Relaxed structures: Pm-3m VIr3(100) on I-4 ZnGa2Se4(100)

4 cells of VIr3(100) on 1 of ZnGa2Se4(100), with [011] along [010]; the film is strained by +3.0% and +1.2% in the plane and −1.3% along its normal. The learned potential PET-MAD placed the film on the substrate, for up to three pairs of terminations. DFT then relaxed up to 6 Å on each side of the interface, with the rest of the substrate held and the rest of the film rigid, and the same atoms of each slab alone.

The interface (14 Ga, 48 Ir, 28 Se, 16 V and 7 Zn atoms), relaxed in r2SCAN+rVV10:
113
Lattice="5.5327 0 0 0 10.8763 0 0 0 48" pbc="T T F"
Se 1.448 1.269 7.213
Se 4.108 4.161 7.314
Ga 2.735 2.649 8.561
Zn 0.331 0.429 9.05
Ga 5.198 5.013 9.141
Se 4.11 6.917 10.08
Se 1.465 9.426 10.126
Se 4.124 1.496 10.282
Se 1.405 3.945 10.271
Zn 2.758 5.484 11.593
Ga 0.014 8.172 11.594
Ga 2.786 10.86 11.577
Se 1.337 1.426 12.892
Se 4.229 4.01 12.92
Se 4.061 9.427 13.031
Se 1.437 6.887 13.065
Zn 0 0 14.36
Ga 2.766 2.719 14.36
Ga 0 5.438 14.36
Se 4.096 6.887 15.655
Se 1.472 9.427 15.689
Se 4.204 1.449 15.831
Se 1.295 3.989 15.797
Ga 2.766 0 17.126
Zn 2.766 5.438 17.126
Ga 0 8.157 17.126
Se 1.329 1.449 18.421
Se 4.238 3.989 18.456
Se 1.437 6.887 18.598
Se 4.061 9.427 18.564
Zn 0 0 19.893
Ga 2.766 2.719 19.893
Ga 0 5.438 19.893
Se 1.378 9.302 21.133
Se 4.046 6.857 21.192
Se 4.216 1.422 21.338
Se 1.296 4.003 21.361
Ga 2.723 10.751 22.462
Ga 5.439 8.139 22.677
Zn 2.737 5.451 22.756
Se 1.516 1.341 23.837
Se 4.043 9.524 24.018
Se 4.513 4.387 24.065
Se 1.192 6.941 24.333
Ga 3.416 2.376 24.703
Zn 2.348 8.682 25.801
Ga 4.798 6.068 26.052
Se 4.829 0.85 26.246
Se 1.909 3.648 26.314
Ir 3.383 2.17 27.83
Ir 3.485 7.542 27.758
Ir 0.722 10.275 27.773
Ir 0.578 4.912 27.885
V 0.695 7.608 27.903
V 3.401 10.285 27.905
V 0.633 2.17 27.973
V 3.364 4.877 28.002
Ir 2.024 0.781 29.63
Ir 4.782 0.774 29.627
Ir 2.043 6.247 29.639
Ir 2.043 8.932 29.607
Ir 4.813 8.944 29.595
Ir 2.028 3.508 29.691
Ir 4.779 3.511 29.665
Ir 4.816 6.258 29.692
Ir 0.654 10.3 31.542
V 0.641 2.144 31.626
Ir 3.416 2.134 31.556
Ir 0.641 4.875 31.563
V 3.43 4.88 31.625
V 0.638 7.592 31.625
Ir 3.411 7.61 31.556
V 3.418 10.305 31.619
Ir 2.031 0.793 33.412
Ir 4.797 0.791 33.413
Ir 2.031 3.51 33.413
Ir 4.798 3.512 33.412
Ir 2.031 6.231 33.412
Ir 4.797 6.229 33.413
Ir 2.031 8.949 33.413
Ir 4.798 8.95 33.412
V 0.648 2.152 35.288
Ir 3.416 2.152 35.287
Ir 0.65 4.871 35.287
V 3.414 4.871 35.288
V 0.648 7.59 35.288
Ir 3.416 7.59 35.287
Ir 0.65 10.309 35.287
V 3.414 10.309 35.288
Ir 2.032 0.792 37.126
Ir 4.796 0.792 37.127
Ir 2.03 3.511 37.127
Ir 4.798 3.511 37.126
Ir 2.032 6.23 37.126
Ir 4.796 6.23 37.127
Ir 2.03 8.949 37.127
Ir 4.798 8.949 37.126
Ir 3.412 2.15 39.036
Ir 0.645 4.869 39.036
Ir 3.412 7.588 39.036
Ir 0.645 10.307 39.036
V 0.661 2.152 39.135
V 3.428 4.871 39.135
V 0.661 7.59 39.135
V 3.428 10.309 39.135
Ir 2.037 0.786 40.788
Ir 4.804 0.795 40.788
Ir 2.038 3.515 40.788
Ir 4.803 3.505 40.788
Ir 2.037 6.224 40.788
Ir 4.804 6.234 40.788
Ir 4.803 8.944 40.788
Ir 2.038 8.953 40.788

The strained slab of Pm-3m VIr3(100) alone (48 Ir and 16 V atoms), relaxed in r2SCAN+rVV10:
64
Lattice="5.5327 0 0 0 10.8763 0 0 0 26.88" pbc="T T F"
Ir 3.436 2.149 7.015
Ir 0.616 4.867 7.015
Ir 3.437 7.587 7.015
Ir 0.613 10.305 7.015
V 0.617 2.155 7.109
V 3.439 4.873 7.109
V 0.615 7.593 7.109
V 3.442 10.312 7.109
Ir 2.026 0.791 8.794
Ir 4.793 0.791 8.824
Ir 2.026 3.509 8.794
Ir 4.792 3.51 8.823
Ir 2.026 6.229 8.794
Ir 4.793 6.229 8.823
Ir 2.026 8.948 8.794
Ir 4.792 8.948 8.824
Ir 3.4 2.151 10.709
Ir 0.651 4.87 10.709
Ir 3.4 7.589 10.71
Ir 0.651 10.308 10.709
V 0.66 2.151 10.766
V 3.401 4.87 10.767
V 0.66 7.589 10.766
V 3.4 10.308 10.767
Ir 2.027 0.791 12.563
Ir 4.793 0.79 12.564
Ir 2.026 3.509 12.564
Ir 4.793 3.51 12.563
Ir 2.027 6.229 12.563
Ir 4.793 6.228 12.564
Ir 2.026 8.947 12.564
Ir 4.793 8.948 12.563
V 0.644 2.15 14.439
Ir 3.412 2.151 14.439
Ir 0.645 4.87 14.439
V 3.41 4.869 14.439
V 0.644 7.588 14.439
Ir 3.412 7.589 14.439
Ir 0.645 10.308 14.439
V 3.41 10.307 14.439
Ir 2.028 0.79 16.277
Ir 4.792 0.79 16.279
Ir 2.025 3.509 16.279
Ir 4.794 3.509 16.277
Ir 2.028 6.228 16.277
Ir 4.792 6.228 16.279
Ir 2.025 8.947 16.279
Ir 4.794 8.947 16.277
Ir 3.408 2.148 18.188
Ir 0.641 4.868 18.188
Ir 3.408 7.587 18.188
Ir 0.641 10.306 18.188
V 0.657 2.151 18.286
V 3.423 4.87 18.286
V 0.657 7.589 18.286
V 3.423 10.308 18.286
Ir 2.032 0.785 19.94
Ir 4.8 0.794 19.94
Ir 2.033 3.513 19.94
Ir 4.798 3.504 19.94
Ir 2.032 6.223 19.94
Ir 4.8 6.232 19.94
Ir 4.798 8.942 19.94
Ir 2.033 8.951 19.94

The interface (14 Ga, 48 Ir, 28 Se, 16 V and 7 Zn atoms), relaxed in r2SCAN+rVV10:
113
Lattice="5.5327 0 0 0 10.8763 0 0 0 48" pbc="T T F"
Se 1.448 1.269 7.209
Se 4.108 4.161 7.311
Ga 2.735 2.649 8.558
Zn 0.331 0.429 9.047
Ga 5.198 5.013 9.138
Se 4.11 6.917 10.077
Se 1.465 9.426 10.123
Se 4.124 1.496 10.278
Se 1.405 3.945 10.268
Zn 2.758 5.484 11.59
Ga 0.014 8.172 11.591
Ga 2.786 10.86 11.573
Se 1.337 1.426 12.889
Se 4.229 4.01 12.916
Se 4.061 9.427 13.027
Se 1.437 6.887 13.062
Zn 0 0 14.357
Ga 2.766 2.719 14.357
Ga 0 5.438 14.357
Se 4.096 6.887 15.652
Se 1.472 9.427 15.686
Se 4.204 1.449 15.828
Se 1.295 3.989 15.794
Ga 2.766 0 17.123
Zn 2.766 5.438 17.123
Ga 0 8.157 17.123
Se 1.329 1.449 18.418
Se 4.238 3.989 18.452
Se 1.437 6.887 18.595
Se 4.061 9.427 18.56
Zn 0 0 19.889
Ga 2.766 2.719 19.889
Ga 0 5.438 19.889
Se 4.06 6.881 21.136
Se 1.419 9.322 21.088
Se 4.217 1.436 21.35
Se 1.306 4.008 21.356
Ga 2.739 10.749 22.462
Ga 5.494 8.126 22.604
Zn 2.735 5.518 22.699
Se 1.454 1.254 23.874
Se 4.103 9.498 23.974
Se 4.462 4.435 24.096
Se 1.238 6.891 24.205
Ga 3.28 2.463 24.647
Zn 2.382 8.593 25.684
Ga 4.592 6.119 26.149
Se 4.611 0.808 26.214
Se 1.733 3.688 26.285
Ir 3.191 2.188 27.839
Ir 0.452 7.625 27.84
Ir 3.22 7.603 27.835
Ir 0.444 10.304 27.847
Ir 3.206 10.312 27.81
Ir 0.425 2.187 27.858
Ir 0.421 4.911 27.926
Ir 3.177 4.896 27.913
V 1.819 0.79 29.502
V 1.81 6.297 29.526
V 4.588 8.959 29.485
Ir 4.575 0.808 29.635
V 4.559 3.535 29.554
Ir 1.853 8.978 29.623
Ir 1.819 3.488 29.685
Ir 4.595 6.284 29.663
Ir 3.209 2.165 31.548
Ir 0.436 4.891 31.549
Ir 3.213 4.893 31.543
Ir 0.443 10.329 31.535
Ir 3.204 10.328 31.543
Ir 0.434 2.166 31.55
Ir 0.445 7.615 31.551
Ir 3.2 7.615 31.555
V 1.82 0.813 33.361
Ir 4.588 0.813 33.361
Ir 1.822 3.532 33.361
V 4.587 3.532 33.361
V 1.82 6.251 33.361
Ir 4.588 6.251 33.361
Ir 1.822 8.97 33.361
V 4.587 8.97 33.361
Ir 0.438 2.173 35.236
Ir 3.203 2.171 35.236
Ir 0.437 4.89 35.236
Ir 3.204 4.892 35.236
Ir 0.438 7.611 35.236
Ir 3.203 7.609 35.236
Ir 0.437 10.329 35.236
Ir 3.204 10.33 35.236
V 1.824 0.812 37.03
V 4.59 3.531 37.03
V 1.824 6.25 37.03
V 4.59 8.969 37.03
Ir 4.588 0.81 37.125
Ir 1.821 3.53 37.125
Ir 4.588 6.249 37.125
Ir 1.821 8.968 37.125
Ir 0.438 2.17 39.029
Ir 3.204 2.169 39.028
Ir 0.438 4.888 39.028
Ir 3.204 4.889 39.029
Ir 0.438 7.608 39.029
Ir 3.204 7.607 39.028
Ir 0.438 10.326 39.028
Ir 3.204 10.327 39.029
V 1.823 0.817 40.726
V 4.589 3.536 40.726
V 1.823 6.255 40.726
V 4.589 8.974 40.726
Ir 4.591 0.805 40.857
Ir 1.824 3.525 40.857
Ir 4.591 6.244 40.857
Ir 1.824 8.963 40.857

The strained slab of Pm-3m VIr3(100) alone (48 Ir and 16 V atoms), relaxed in r2SCAN+rVV10:
64
Lattice="5.5327 0 0 0 10.8763 0 0 0 26.88" pbc="T T F"
Ir 0.451 2.167 6.965
Ir 3.217 2.168 6.965
Ir 0.45 4.887 6.965
Ir 3.217 4.886 6.965
Ir 0.451 7.606 6.965
Ir 3.217 7.606 6.965
Ir 0.45 10.325 6.965
Ir 3.217 10.325 6.965
V 1.834 0.808 8.573
V 4.6 3.527 8.573
V 1.834 6.246 8.573
V 4.6 8.965 8.573
Ir 4.6 0.808 8.735
Ir 1.834 3.527 8.735
Ir 4.6 6.246 8.735
Ir 1.834 8.965 8.735
Ir 0.451 2.168 10.625
Ir 3.217 2.167 10.625
Ir 0.45 4.887 10.625
Ir 3.217 4.887 10.625
Ir 0.451 7.606 10.625
Ir 3.217 7.606 10.625
Ir 0.45 10.325 10.625
Ir 3.217 10.325 10.625
V 1.833 0.808 12.442
Ir 4.601 0.808 12.441
Ir 1.834 3.527 12.441
V 4.599 3.527 12.442
V 1.833 6.246 12.442
Ir 4.601 6.247 12.441
Ir 1.834 8.966 12.441
V 4.599 8.965 12.442
Ir 0.45 2.168 14.316
Ir 3.216 2.167 14.317
Ir 0.449 4.886 14.317
Ir 3.216 4.887 14.316
Ir 0.45 7.606 14.316
Ir 3.216 7.605 14.317
Ir 0.449 10.324 14.317
Ir 3.216 10.325 14.316
V 1.836 0.807 16.11
V 4.602 3.526 16.11
V 1.836 6.246 16.11
V 4.602 8.965 16.11
Ir 4.6 0.806 16.205
Ir 1.834 3.525 16.205
Ir 4.6 6.244 16.205
Ir 1.834 8.963 16.205
Ir 0.45 2.165 18.109
Ir 3.217 2.164 18.109
Ir 0.45 4.883 18.109
Ir 3.217 4.884 18.109
Ir 0.45 7.603 18.109
Ir 3.217 7.602 18.109
Ir 0.45 10.321 18.109
Ir 3.217 10.322 18.109
V 1.835 0.812 19.806
V 4.602 3.531 19.806
V 1.835 6.25 19.806
V 4.602 8.969 19.806
Ir 4.603 0.801 19.938
Ir 1.837 3.52 19.938
Ir 4.603 6.239 19.938
Ir 1.837 8.958 19.938
